Relaxed crystal structures

RuSi2P2 (Cc), relaxed in r2SCAN:
{"group": "Cc", "cell": {"a": 5.403, "b": 11.071, "c": 5.628, "beta": 108.16}, "sites": [["Ru", "4a", 0, 0.9454, 0.25], ["P", "4a", 0.2332, 0.4045, 0.8313], ["Si", "4a", 0.7869, 0.4065, 0.6783], ["Si", "4a", 0.2914, 0.786, 0.208], ["P", "4a", 0.7291, 0.7813, 0.3165]]}

RuSiP (P21/c), relaxed in r2SCAN:
{"group": "P2_1/c", "cell": {"a": 6.136, "b": 5.946, "c": 6.048, "beta": 126}, "sites": [["Ru", "4e", 0.2512, 0.032, 0.2535], ["P", "4e", 0.3426, 0.407, 0.1758], ["Si", "4e", 0.1709, 0.6519, 0.3409]]}

RuP4 (C2/c), relaxed in r2SCAN:
{"group": "C2/c", "cell": {"a": 5.178, "b": 10.791, "c": 6.249, "beta": 114.39}, "sites": [["Ru", "4e", 0, 0.9096, 0.25], ["P", "8f", 0.2367, 0.4292, 0.83], ["P", "8f", 0.2715, 0.7586, 0.1831]]}

RuP2 (Fm-3m), relaxed in r2SCAN:
{"group": "Fm-3m", "cell": {"a": 5.637}, "sites": [["Ru", "4a", 0, 0, 0], ["P", "8c", 0.25, 0.25, 0.25]]}
